Relaxed structures from a DFT study of SiMe3(NMe2) adsorbed on fluorinated anatase TiO2(101), with 5.2 terminal F and 5.2 bridging F per nm²

They can include metastable forms and reference structures, such as a clean host or a free molecule. Learned potentials proposed many of the starting structures, and made any amorphous part.

A slab (C5F24H15NO84SiTi48), relaxed in r2SCAN+rVV10 with the first 42 atoms held:
178
Lattice="11.3252 0 0 0 10.2475 0 0 0 36" pbc="T T F"
F 3.767 3.546 5.002
F 7.538 3.544 5.002
F 11.314 3.545 5
F 1.879 8.669 5.002
F 5.65 8.667 5.001
F 9.429 8.669 5.001
F 3.764 1.224 6.089
F 7.542 1.224 6.09
F 11.317 1.224 6.089
F 1.877 6.347 6.089
F 5.652 6.347 6.089
F 9.429 6.348 6.089
Ti 3.766 3.128 6.697
Ti 7.542 3.128 6.697
Ti 11.317 3.127 6.695
Ti 1.878 8.25 6.697
Ti 5.652 8.25 6.696
Ti 9.428 8.251 6.696
O 1.878 3.411 6.979
O 5.653 3.412 6.982
O 9.428 3.411 6.98
O 3.765 8.535 6.982
O 7.541 8.535 6.98
O 11.316 8.536 6.98
O 3.765 4.921 7.495
O 7.541 4.921 7.494
O 11.316 4.92 7.494
O 1.878 10.044 7.495
O 5.653 10.044 7.493
O 9.428 10.045 7.494
Ti 3.766 0.142 7.724
Ti 7.541 0.141 7.724
Ti 11.317 0.142 7.724
Ti 1.879 5.265 7.725
Ti 5.654 5.265 7.725
Ti 9.43 5.266 7.725
O 3.767 1.957 8.402
O 7.542 1.957 8.403
O 11.316 1.958 8.403
O 1.879 7.081 8.402
O 5.655 7.081 8.403
O 9.43 7.081 8.403
O 1.878 4.924 9.57
O 5.653 4.924 9.57
O 9.428 4.924 9.57
O 3.766 10.048 9.57
O 7.54 10.048 9.57
O 11.316 10.048 9.57
Ti 3.766 1.678 10.265
Ti 7.541 1.677 10.265
Ti 11.315 1.677 10.265
Ti 1.878 6.802 10.265
Ti 5.654 6.801 10.265
Ti 9.428 6.801 10.266
O 1.878 2.022 10.465
O 5.653 2.022 10.466
O 9.428 2.022 10.466
O 3.766 7.146 10.465
O 7.541 7.146 10.466
O 11.316 7.146 10.466
O 3.766 3.507 11.033
O 7.541 3.507 11.034
O 11.316 3.507 11.034
O 1.878 8.631 11.033
O 5.653 8.631 11.034
O 9.429 8.631 11.033
Ti 1.878 3.856 11.216
Ti 5.653 3.857 11.217
Ti 9.428 3.857 11.218
Ti 3.766 8.981 11.216
Ti 7.541 8.981 11.217
Ti 11.316 8.981 11.216
O 3.765 0.59 11.909
O 7.54 0.59 11.909
O 11.316 0.59 11.909
O 1.879 5.714 11.908
O 5.653 5.713 11.909
O 9.429 5.713 11.909
O 1.878 3.556 13.101
O 5.652 3.555 13.101
O 9.427 3.556 13.102
O 3.765 8.68 13.101
O 7.541 8.679 13.101
O 11.316 8.679 13.101
Ti 3.765 0.289 13.774
Ti 7.54 0.287 13.774
Ti 11.314 0.288 13.774
Ti 1.878 5.414 13.773
Ti 5.654 5.412 13.774
Ti 9.428 5.411 13.774
O 1.877 0.64 13.974
O 5.652 0.641 13.974
O 9.427 0.64 13.975
O 3.765 5.764 13.975
O 7.541 5.763 13.974
O 11.316 5.764 13.974
O 11.315 2.122 14.549
O 5.653 7.245 14.55
O 9.428 7.245 14.549
O 3.764 2.121 14.553
O 7.54 2.121 14.551
O 1.878 7.245 14.551
Ti 1.876 2.465 14.737
Ti 5.653 2.464 14.739
Ti 9.427 2.463 14.742
Ti 3.766 7.589 14.737
Ti 7.541 7.586 14.741
Ti 11.315 7.588 14.74
O 1.876 4.351 15.433
O 5.655 4.35 15.434
O 9.43 4.351 15.437
O 3.765 9.474 15.433
O 7.54 9.472 15.434
O 11.314 9.473 15.434
O 1.871 2.196 16.62
O 5.653 2.196 16.62
O 9.429 2.194 16.619
O 3.767 7.319 16.619
O 7.542 7.315 16.618
O 11.314 7.317 16.619
Ti 1.88 4.042 17.258
Ti 5.656 4.035 17.26
Ti 9.427 4.031 17.261
Ti 3.767 9.162 17.26
Ti 7.542 9.152 17.258
Ti 11.311 9.155 17.26
O 3.768 4.379 17.507
O 7.541 4.371 17.516
O 11.316 4.365 17.526
O 1.875 9.499 17.508
O 5.653 9.493 17.511
O 9.426 9.491 17.512
O 3.766 0.758 18.038
O 7.54 0.757 18.03
O 11.311 0.759 18.038
O 1.877 5.884 18.035
O 5.655 5.884 18.041
O 9.429 5.881 18.041
Ti 1.873 1.043 18.292
Ti 5.657 1.04 18.307
Ti 9.424 1.04 18.319
Ti 3.768 6.174 18.3
Ti 7.542 6.164 18.323
Ti 11.312 6.166 18.314
F 5.645 2.946 18.919
F 9.415 2.939 18.919
F 1.91 2.954 18.914
F 3.76 8.076 18.915
F 7.539 8.065 18.919
F 11.318 8.068 18.918
F 1.871 0.647 20.013
F 5.657 0.626 20.018
F 9.413 0.605 20.02
F 7.543 5.739 20.026
F 3.761 5.766 20.017
F 11.32 5.751 20.025
H 0.259 3.093 20.666
H 3.8 2.226 20.814
H 3.659 3.875 21.458
H 11.067 1.759 21.703
C 3.784 2.83 21.731
C 11.274 2.83 21.677
H 1.972 5.404 21.762
H 10.344 3.365 21.889
H 2.921 0.34 22.181
H 4.768 2.701 22.201
N 2.737 2.388 22.616
C 1.681 5.117 22.773
Si 1.266 3.309 22.911
C 2.888 1.019 23.043
H 0.795 5.705 23.027
H 2.484 5.402 23.456
H 3.831 0.89 23.591
H 2.067 0.718 23.691
C 0.682 2.896 24.638
H 0.317 1.871 24.729
H 11.176 3.556 24.896
H 1.47 3.047 25.378

A slab (C5F24H15NO84SiTi48), relaxed in r2SCAN+rVV10 with the first 42 atoms held:
178
Lattice="11.3252 0 0 0 10.2475 0 0 0 36" pbc="T T F"
F 3.767 3.546 5.002
F 7.538 3.544 5.002
F 11.314 3.545 5
F 1.879 8.669 5.002
F 5.65 8.667 5.001
F 9.429 8.669 5.001
F 3.764 1.224 6.089
F 7.542 1.224 6.09
F 11.317 1.224 6.089
F 1.877 6.347 6.089
F 5.652 6.347 6.089
F 9.429 6.348 6.089
Ti 3.766 3.128 6.697
Ti 7.542 3.128 6.697
Ti 11.317 3.127 6.695
Ti 1.878 8.25 6.697
Ti 5.652 8.25 6.696
Ti 9.428 8.251 6.696
O 1.878 3.411 6.979
O 5.653 3.412 6.982
O 9.428 3.411 6.98
O 3.765 8.535 6.982
O 7.541 8.535 6.98
O 11.316 8.536 6.98
O 3.765 4.921 7.495
O 7.541 4.921 7.494
O 11.316 4.92 7.494
O 1.878 10.044 7.495
O 5.653 10.044 7.493
O 9.428 10.045 7.494
Ti 3.766 0.142 7.724
Ti 7.541 0.141 7.724
Ti 11.317 0.142 7.724
Ti 1.879 5.265 7.725
Ti 5.654 5.265 7.725
Ti 9.43 5.266 7.725
O 3.767 1.957 8.402
O 7.542 1.957 8.403
O 11.316 1.958 8.403
O 1.879 7.081 8.402
O 5.655 7.081 8.403
O 9.43 7.081 8.403
O 1.878 4.924 9.57
O 5.653 4.925 9.57
O 9.429 4.924 9.57
O 3.766 10.048 9.57
O 7.54 10.048 9.57
O 11.316 10.048 9.57
Ti 3.766 1.677 10.265
Ti 7.541 1.677 10.265
Ti 11.316 1.678 10.265
Ti 1.879 6.801 10.265
Ti 5.654 6.801 10.265
Ti 9.428 6.802 10.266
O 1.878 2.023 10.465
O 5.653 2.022 10.466
O 9.428 2.022 10.466
O 3.766 7.146 10.465
O 7.541 7.146 10.466
O 11.316 7.146 10.465
O 3.766 3.508 11.033
O 7.541 3.508 11.033
O 11.316 3.508 11.034
O 1.878 8.631 11.034
O 5.654 8.631 11.035
O 9.429 8.632 11.034
Ti 1.878 3.857 11.217
Ti 5.653 3.857 11.218
Ti 9.428 3.857 11.216
Ti 3.766 8.981 11.218
Ti 7.541 8.981 11.217
Ti 11.316 8.981 11.216
O 3.765 0.59 11.909
O 7.54 0.59 11.909
O 11.316 0.59 11.909
O 1.879 5.714 11.909
O 5.653 5.714 11.909
O 9.429 5.714 11.909
O 1.878 3.556 13.101
O 5.653 3.556 13.101
O 9.428 3.556 13.101
O 3.766 8.681 13.102
O 7.542 8.68 13.102
O 11.316 8.68 13.101
Ti 3.765 0.288 13.774
Ti 7.54 0.289 13.774
Ti 11.316 0.291 13.773
Ti 1.879 5.412 13.774
Ti 5.653 5.412 13.774
Ti 9.428 5.414 13.774
O 1.878 0.641 13.974
O 5.653 0.64 13.974
O 9.428 0.641 13.974
O 3.766 5.765 13.975
O 7.541 5.765 13.975
O 11.316 5.765 13.975
O 3.765 2.122 14.55
O 1.878 7.246 14.55
O 7.54 2.122 14.551
O 11.315 2.122 14.551
O 5.653 7.246 14.552
O 9.429 7.246 14.553
Ti 1.878 2.465 14.74
Ti 5.652 2.464 14.742
Ti 9.427 2.466 14.737
Ti 3.766 7.588 14.743
Ti 7.54 7.589 14.74
Ti 11.317 7.589 14.737
O 5.652 4.349 15.434
O 1.88 4.35 15.435
O 9.428 4.351 15.433
O 3.764 9.476 15.436
O 7.538 9.475 15.435
O 11.316 9.476 15.433
O 1.879 2.194 16.62
O 5.651 2.193 16.618
O 9.427 2.197 16.619
O 3.764 7.319 16.619
O 7.54 7.32 16.621
O 11.32 7.321 16.62
Ti 1.882 4.033 17.26
Ti 5.65 4.029 17.259
Ti 9.426 4.04 17.26
Ti 3.766 9.156 17.261
Ti 7.537 9.16 17.26
Ti 11.314 9.167 17.258
O 3.766 4.369 17.514
O 7.539 4.372 17.511
O 11.317 4.377 17.508
O 1.877 9.492 17.523
O 5.652 9.495 17.516
O 9.425 9.503 17.51
O 3.764 0.759 18.041
O 7.538 0.761 18.038
O 11.316 0.76 18.036
O 1.882 5.884 18.038
O 5.652 5.883 18.032
O 9.427 5.883 18.038
Ti 1.88 1.044 18.314
Ti 5.651 1.042 18.322
Ti 9.424 1.051 18.298
Ti 3.767 6.165 18.32
Ti 7.534 6.165 18.307
Ti 11.319 6.168 18.293
F 1.873 2.946 18.919
F 5.654 2.943 18.919
F 9.432 2.954 18.915
F 3.775 8.065 18.92
F 7.544 8.07 18.92
F 11.289 8.079 18.915
F 1.874 0.628 20.024
F 5.653 0.618 20.026
F 9.428 0.647 20.017
F 3.776 5.734 20.022
F 7.536 5.748 20.018
F 11.323 5.771 20.013
H 1.619 8.225 20.695
H 9.38 7.375 20.784
H 9.491 9.014 21.455
H 11.195 0.281 21.736
H 2.097 6.883 21.743
C 1.901 7.956 21.713
C 9.377 7.963 21.71
H 2.831 8.482 21.95
H 10.228 5.478 22.146
H 8.39 7.813 22.167
N 10.421 7.52 22.598
C 0.143 0.004 22.754
Si 0.559 8.446 22.915
H 1.022 0.596 23.019
C 10.274 6.147 23.015
H 10.652 0.293 23.42
H 11.104 5.84 23.648
H 9.338 6.014 23.575
C 1.109 8.047 24.656
H 1.473 7.024 24.761
H 1.934 8.71 24.926
H 0.306 8.201 25.38

A slab (C5F24H15NO84SiTi48), relaxed in r2SCAN+rVV10 with the first 42 atoms held:
178
Lattice="11.3252 0 0 0 10.2475 0 0 0 36" pbc="T T F"
F 3.767 3.546 5.002
F 7.538 3.544 5.002
F 11.314 3.545 5
F 1.879 8.669 5.002
F 5.65 8.667 5.001
F 9.429 8.669 5.001
F 3.764 1.224 6.089
F 7.542 1.224 6.09
F 11.317 1.224 6.089
F 1.877 6.347 6.089
F 5.652 6.347 6.089
F 9.429 6.348 6.089
Ti 3.766 3.128 6.697
Ti 7.542 3.128 6.697
Ti 11.317 3.127 6.695
Ti 1.878 8.25 6.697
Ti 5.652 8.25 6.696
Ti 9.428 8.251 6.696
O 1.878 3.411 6.979
O 5.653 3.412 6.982
O 9.428 3.411 6.98
O 3.765 8.535 6.982
O 7.541 8.535 6.98
O 11.316 8.536 6.98
O 3.765 4.921 7.495
O 7.541 4.921 7.494
O 11.316 4.92 7.494
O 1.878 10.044 7.495
O 5.653 10.044 7.493
O 9.428 10.045 7.494
Ti 3.766 0.142 7.724
Ti 7.541 0.141 7.724
Ti 11.317 0.142 7.724
Ti 1.879 5.265 7.725
Ti 5.654 5.265 7.725
Ti 9.43 5.266 7.725
O 3.767 1.957 8.402
O 7.542 1.957 8.403
O 11.316 1.958 8.403
O 1.879 7.081 8.402
O 5.655 7.081 8.403
O 9.43 7.081 8.403
O 1.877 4.924 9.57
O 5.653 4.924 9.57
O 9.429 4.924 9.57
O 3.766 10.048 9.57
O 7.54 10.048 9.57
O 11.316 10.048 9.57
Ti 3.765 1.677 10.265
Ti 7.541 1.677 10.265
Ti 11.316 1.677 10.265
Ti 1.878 6.801 10.265
Ti 5.654 6.802 10.265
Ti 9.429 6.801 10.266
O 1.878 2.022 10.465
O 5.653 2.022 10.465
O 9.428 2.022 10.466
O 3.766 7.146 10.465
O 7.542 7.146 10.465
O 11.316 7.146 10.466
O 3.765 3.507 11.033
O 7.541 3.507 11.033
O 11.316 3.507 11.034
O 1.878 8.631 11.034
O 5.654 8.631 11.033
O 9.429 8.631 11.034
Ti 1.878 3.856 11.217
Ti 5.653 3.857 11.214
Ti 9.428 3.857 11.218
Ti 3.766 8.98 11.216
Ti 7.542 8.98 11.217
Ti 11.316 8.981 11.219
O 3.765 0.59 11.909
O 7.541 0.589 11.909
O 11.316 0.59 11.91
O 1.878 5.713 11.909
O 5.654 5.714 11.908
O 9.43 5.713 11.909
O 1.877 3.555 13.102
O 5.652 3.556 13.099
O 9.428 3.556 13.102
O 3.766 8.679 13.101
O 7.541 8.678 13.101
O 11.316 8.679 13.103
Ti 3.764 0.287 13.774
Ti 7.541 0.287 13.774
Ti 11.315 0.286 13.775
Ti 1.877 5.412 13.774
Ti 5.654 5.415 13.772
Ti 9.429 5.411 13.774
O 1.877 0.64 13.975
O 5.652 0.639 13.974
O 9.428 0.639 13.976
O 3.766 5.764 13.973
O 7.541 5.765 13.972
O 11.316 5.763 13.976
O 7.541 2.121 14.548
O 3.764 2.121 14.551
O 11.315 2.121 14.551
O 1.877 7.245 14.55
O 5.654 7.245 14.553
O 9.429 7.245 14.552
Ti 1.877 2.464 14.739
Ti 5.653 2.465 14.731
Ti 9.428 2.464 14.742
Ti 3.765 7.586 14.739
Ti 7.542 7.588 14.741
Ti 11.316 7.587 14.744
O 1.881 4.35 15.435
O 5.656 4.352 15.43
O 9.427 4.35 15.436
O 3.76 9.472 15.434
O 7.543 9.473 15.434
O 11.316 9.473 15.439
O 1.87 2.196 16.622
O 5.654 2.197 16.612
O 9.428 2.194 16.621
O 3.761 7.315 16.619
O 7.545 7.317 16.62
O 11.316 7.316 16.623
Ti 1.877 4.037 17.26
Ti 5.655 4.043 17.254
Ti 9.43 4.035 17.261
Ti 3.76 9.152 17.258
Ti 7.544 9.157 17.26
Ti 11.314 9.15 17.263
O 3.766 4.373 17.512
O 7.543 4.372 17.519
O 11.316 4.374 17.514
O 1.875 9.491 17.52
O 5.651 9.494 17.502
O 9.429 9.493 17.517
O 3.761 0.76 18.02
O 7.54 0.758 18.031
O 1.879 5.882 18.047
O 5.653 5.885 18.028
O 9.428 5.881 18.05
O 11.315 0.754 18.051
Ti 1.875 1.044 18.306
Ti 5.649 1.042 18.276
Ti 9.429 1.042 18.316
Ti 3.766 6.165 18.316
Ti 7.542 6.169 18.314
Ti 11.316 6.163 18.328
F 1.887 2.949 18.919
F 5.657 2.95 18.905
F 9.44 2.945 18.918
F 3.77 8.066 18.921
F 7.535 8.075 18.918
F 11.314 8.063 18.924
F 1.906 0.647 20.024
F 5.635 0.638 19.996
F 9.403 0.633 20.027
F 3.782 5.734 20.024
F 11.318 5.737 20.03
F 7.512 5.765 20.025
H 7.436 2.797 20.745
H 3.911 2.813 20.916
H 5.195 3.863 21.537
C 7.686 2.982 21.791
C 4.435 3.141 21.824
H 7.036 9.947 21.79
H 3.644 0.551 21.889
H 8.753 2.779 21.91
H 7.531 4.045 21.985
N 5.011 2.014 22.511
H 3.686 3.645 22.451
C 7.245 0.1 22.782
C 4.062 0.974 22.812
H 8.326 0.048 22.94
Si 6.715 1.881 22.928
H 4.528 0.17 23.379
H 3.218 1.372 23.391
H 6.777 9.699 23.525
C 6.932 2.44 24.705
H 6.634 3.483 24.829
H 7.981 2.351 24.999
H 6.338 1.832 25.391

A slab (C5F24H15NO84SiTi48), relaxed in r2SCAN+rVV10 with the first 42 atoms held:
178
Lattice="11.3252 0 0 0 10.2475 0 0 0 36" pbc="T T F"
F 3.767 3.546 5.002
F 7.538 3.544 5.002
F 11.314 3.545 5
F 1.879 8.669 5.002
F 5.65 8.667 5.001
F 9.429 8.669 5.001
F 3.764 1.224 6.089
F 7.542 1.224 6.09
F 11.317 1.224 6.089
F 1.877 6.347 6.089
F 5.652 6.347 6.089
F 9.429 6.348 6.089
Ti 3.766 3.128 6.697
Ti 7.542 3.128 6.697
Ti 11.317 3.127 6.695
Ti 1.878 8.25 6.697
Ti 5.652 8.25 6.696
Ti 9.428 8.251 6.696
O 1.878 3.411 6.979
O 5.653 3.412 6.982
O 9.428 3.411 6.98
O 3.765 8.535 6.982
O 7.541 8.535 6.98
O 11.316 8.536 6.98
O 3.765 4.921 7.495
O 7.541 4.921 7.494
O 11.316 4.92 7.494
O 1.878 10.044 7.495
O 5.653 10.044 7.493
O 9.428 10.045 7.494
Ti 3.766 0.142 7.724
Ti 7.541 0.141 7.724
Ti 11.317 0.142 7.724
Ti 1.879 5.265 7.725
Ti 5.654 5.265 7.725
Ti 9.43 5.266 7.725
O 3.767 1.957 8.402
O 7.542 1.957 8.403
O 11.316 1.958 8.403
O 1.879 7.081 8.402
O 5.655 7.081 8.403
O 9.43 7.081 8.403
O 1.876 4.925 9.57
O 5.653 4.928 9.564
O 9.43 4.925 9.569
O 3.767 10.046 9.566
O 7.541 10.047 9.566
O 11.317 10.048 9.569
Ti 3.765 1.676 10.266
Ti 7.542 1.676 10.265
Ti 11.316 1.675 10.264
Ti 1.879 6.797 10.265
Ti 5.655 6.806 10.264
Ti 9.43 6.797 10.266
O 1.878 2.018 10.469
O 5.653 2.019 10.47
O 9.43 2.018 10.469
O 3.764 7.145 10.463
O 7.545 7.145 10.465
O 11.318 7.141 10.471
O 3.762 3.508 11.023
O 7.544 3.509 11.022
O 11.316 3.509 11.021
O 1.878 8.631 11.027
O 5.654 8.634 11.029
O 9.432 8.632 11.026
Ti 1.877 3.853 11.226
Ti 5.654 3.858 11.214
Ti 9.43 3.853 11.224
Ti 3.764 8.98 11.217
Ti 7.545 8.98 11.22
Ti 11.317 8.979 11.223
O 3.757 0.583 11.902
O 7.549 0.586 11.903
O 11.317 0.588 11.911
O 1.883 5.709 11.915
O 5.654 5.726 11.897
O 9.433 5.709 11.913
O 1.861 3.549 13.102
O 9.442 3.548 13.099
O 5.652 3.578 13.072
O 3.759 8.673 13.097
O 7.55 8.676 13.095
O 11.319 8.676 13.101
Ti 3.765 0.281 13.774
Ti 7.541 0.283 13.774
Ti 11.317 0.282 13.778
Ti 1.88 5.401 13.78
Ti 5.656 5.421 13.764
Ti 9.433 5.404 13.78
O 1.874 0.626 13.98
O 5.653 0.618 13.955
O 9.434 0.63 13.978
O 3.765 5.763 13.982
O 7.548 5.763 13.976
O 11.321 5.755 13.987
O 3.757 2.124 14.484
O 7.547 2.122 14.505
O 5.654 7.257 14.528
O 11.319 2.109 14.583
O 1.881 7.24 14.554
O 9.434 7.239 14.553
Ti 5.65 2.449 14.719
Ti 3.767 7.591 14.744
Ti 7.546 7.587 14.746
Ti 1.886 2.446 14.757
Ti 9.424 2.448 14.753
Ti 11.321 7.584 14.755
O 1.889 4.324 15.442
O 9.441 4.329 15.434
O 5.662 4.366 15.408
O 3.757 9.482 15.441
O 7.547 9.478 15.437
O 11.319 9.468 15.436
O 5.616 2.188 16.519
O 1.96 2.155 16.638
O 9.372 2.166 16.627
O 3.783 7.324 16.62
O 7.52 7.316 16.607
O 11.323 7.324 16.62
Ti 5.663 3.918 17.196
Ti 1.9 4.022 17.274
Ti 9.426 4.021 17.266
Ti 3.817 9.153 17.274
Ti 7.487 9.162 17.268
Ti 11.309 9.195 17.271
O 0.001 4.337 17.517
O 3.797 4.323 17.535
O 7.536 4.344 17.489
O 5.645 9.454 17.474
O 9.412 9.542 17.488
O 1.897 9.551 17.503
O 11.31 0.78 18.031
O 1.897 5.852 18.006
O 5.66 5.873 18.033
O 9.435 5.853 18.01
O 7.475 0.717 18.227
Ti 1.851 1.028 18.336
Ti 9.362 1.028 18.331
Ti 3.809 6.138 18.299
Ti 7.524 6.137 18.29
Ti 0.001 6.152 18.279
O 3.839 0.677 18.367
Ti 5.625 0.826 18.93
F 5.757 2.795 18.857
F 1.888 2.945 18.933
F 9.402 2.942 18.926
F 3.726 8.036 18.912
F 7.647 8.024 18.892
F 11.319 8.086 18.892
F 9.482 0.628 20.048
F 3.783 5.724 20.016
F 7.529 5.693 19.999
F 0.008 5.783 19.995
F 5.921 9.649 19.96
F 1.7 0.647 20.059
H 4.214 3.236 20.368
H 6.647 3.244 20.815
N 5.345 1.569 21.062
H 7.476 1.688 21.07
H 3.264 1.963 21.157
C 4.203 2.513 21.18
H 3.072 9.662 21.31
C 6.616 2.298 21.351
H 4.292 8.393 21.362
H 7.365 9.368 21.838
C 3.879 9.239 21.909
H 4.268 3.069 22.118
Si 5.178 0.238 22.352
H 6.692 2.514 22.421
C 6.846 9.742 22.719
H 3.43 8.866 22.833
H 7.503 0.192 23.242
H 6.682 8.893 23.389
H 3.575 1.462 23.838
C 4.614 1.133 23.899
H 5.229 1.993 24.169
H 4.681 0.42 24.726

A slab (C5F24H15NO84SiTi48), relaxed in r2SCAN+rVV10 with the first 42 atoms held:
178
Lattice="11.3252 0 0 0 10.2475 0 0 0 36" pbc="T T F"
F 3.767 3.546 5.002
F 7.538 3.544 5.002
F 11.314 3.545 5
F 1.879 8.669 5.002
F 5.65 8.667 5.001
F 9.429 8.669 5.001
F 3.764 1.224 6.089
F 7.542 1.224 6.09
F 11.317 1.224 6.089
F 1.877 6.347 6.089
F 5.652 6.347 6.089
F 9.429 6.348 6.089
Ti 3.766 3.128 6.697
Ti 7.542 3.128 6.697
Ti 11.317 3.127 6.695
Ti 1.878 8.25 6.697
Ti 5.652 8.25 6.696
Ti 9.428 8.251 6.696
O 1.878 3.411 6.979
O 5.653 3.412 6.982
O 9.428 3.411 6.98
O 3.765 8.535 6.982
O 7.541 8.535 6.98
O 11.316 8.536 6.98
O 3.765 4.921 7.495
O 7.541 4.921 7.494
O 11.316 4.92 7.494
O 1.878 10.044 7.495
O 5.653 10.044 7.493
O 9.428 10.045 7.494
Ti 3.766 0.142 7.724
Ti 7.541 0.141 7.724
Ti 11.317 0.142 7.724
Ti 1.879 5.265 7.725
Ti 5.654 5.265 7.725
Ti 9.43 5.266 7.725
O 3.767 1.957 8.402
O 7.542 1.957 8.403
O 11.316 1.958 8.403
O 1.879 7.081 8.402
O 5.655 7.081 8.403
O 9.43 7.081 8.403
O 1.878 4.924 9.571
O 5.653 4.924 9.571
O 9.429 4.924 9.571
O 3.767 10.048 9.571
O 7.541 10.048 9.571
O 11.316 10.048 9.57
Ti 3.767 1.677 10.265
Ti 7.541 1.678 10.265
Ti 11.316 1.679 10.265
Ti 1.88 6.801 10.265
Ti 5.654 6.801 10.266
Ti 9.429 6.802 10.266
O 1.879 2.024 10.464
O 5.654 2.023 10.465
O 9.429 2.023 10.465
O 3.767 7.147 10.464
O 7.542 7.147 10.465
O 11.317 7.147 10.464
O 3.766 3.507 11.037
O 7.541 3.507 11.037
O 11.316 3.507 11.037
O 1.879 8.631 11.037
O 5.654 8.63 11.037
O 9.429 8.631 11.036
Ti 1.879 3.857 11.216
Ti 5.654 3.857 11.217
Ti 9.429 3.858 11.215
Ti 3.767 8.982 11.216
Ti 7.541 8.981 11.215
Ti 11.317 8.982 11.213
O 3.766 0.59 11.91
O 7.541 0.59 11.909
O 11.317 0.59 11.909
O 1.88 5.714 11.91
O 5.654 5.714 11.91
O 9.43 5.714 11.91
O 1.878 3.556 13.104
O 5.654 3.556 13.104
O 9.429 3.556 13.103
O 3.767 8.68 13.104
O 7.543 8.679 13.104
O 11.317 8.68 13.103
Ti 3.766 0.288 13.774
Ti 7.541 0.289 13.773
Ti 11.317 0.292 13.772
Ti 1.881 5.412 13.774
Ti 5.654 5.412 13.774
Ti 9.429 5.414 13.774
O 1.879 0.643 13.973
O 5.654 0.642 13.974
O 9.429 0.643 13.973
O 3.767 5.766 13.975
O 7.542 5.766 13.974
O 11.318 5.767 13.974
O 3.766 2.122 14.555
O 7.541 2.121 14.556
O 11.316 2.122 14.556
O 1.88 7.245 14.555
O 5.655 7.245 14.556
O 9.43 7.245 14.558
Ti 1.88 2.466 14.738
Ti 5.653 2.464 14.74
Ti 9.428 2.467 14.734
Ti 3.768 7.589 14.74
Ti 7.541 7.59 14.736
Ti 11.319 7.591 14.732
O 1.882 4.35 15.437
O 5.654 4.35 15.438
O 9.429 4.351 15.435
O 3.764 9.476 15.438
O 7.54 9.476 15.436
O 11.317 9.477 15.434
O 1.882 2.194 16.624
O 5.652 2.193 16.623
O 9.428 2.197 16.623
O 3.768 7.32 16.624
O 7.54 7.321 16.625
O 11.323 7.323 16.624
Ti 1.885 4.03 17.26
Ti 5.652 4.026 17.259
Ti 9.428 4.04 17.26
Ti 3.768 9.156 17.26
Ti 7.538 9.162 17.258
Ti 11.316 9.17 17.256
O 3.768 4.37 17.516
O 7.541 4.372 17.513
O 11.32 4.377 17.509
O 1.879 9.494 17.523
O 5.653 9.498 17.515
O 9.426 9.505 17.51
O 3.765 0.759 18.048
O 7.539 0.762 18.043
O 11.317 0.762 18.039
O 1.884 5.884 18.041
O 5.655 5.881 18.042
O 9.43 5.885 18.032
Ti 1.882 1.046 18.311
Ti 5.652 1.043 18.323
Ti 9.425 1.054 18.294
Ti 3.769 6.167 18.316
Ti 7.535 6.167 18.297
Ti 11.321 6.171 18.279
F 1.875 2.946 18.924
F 5.656 2.942 18.925
F 9.434 2.956 18.919
F 3.774 8.067 18.924
F 7.543 8.076 18.922
F 11.289 8.085 18.919
F 1.871 0.625 20.026
F 5.657 0.617 20.029
F 9.434 0.649 20.019
F 3.773 5.742 20.024
F 7.564 5.767 20.019
F 11.317 5.787 20.01
H 9.315 7.564 20.685
H 1.656 8.218 20.665
H 9.394 9.113 21.542
H 11.216 0.284 21.698
H 2.057 6.835 21.691
C 1.897 7.914 21.683
C 9.314 8.037 21.674
H 9.931 5.546 21.96
H 2.837 8.401 21.96
H 8.349 7.791 22.131
N 10.397 7.52 22.468
C 0.151 10.24 22.716
C 10.253 6.13 22.826
Si 0.549 8.433 22.855
H 1.036 0.57 22.994
H 11.191 5.723 23.198
H 10.659 0.284 23.38
H 9.488 6.016 23.606
C 1.003 7.978 24.609
H 1.29 6.93 24.712
H 1.862 8.579 24.919
H 0.186 8.18 25.304
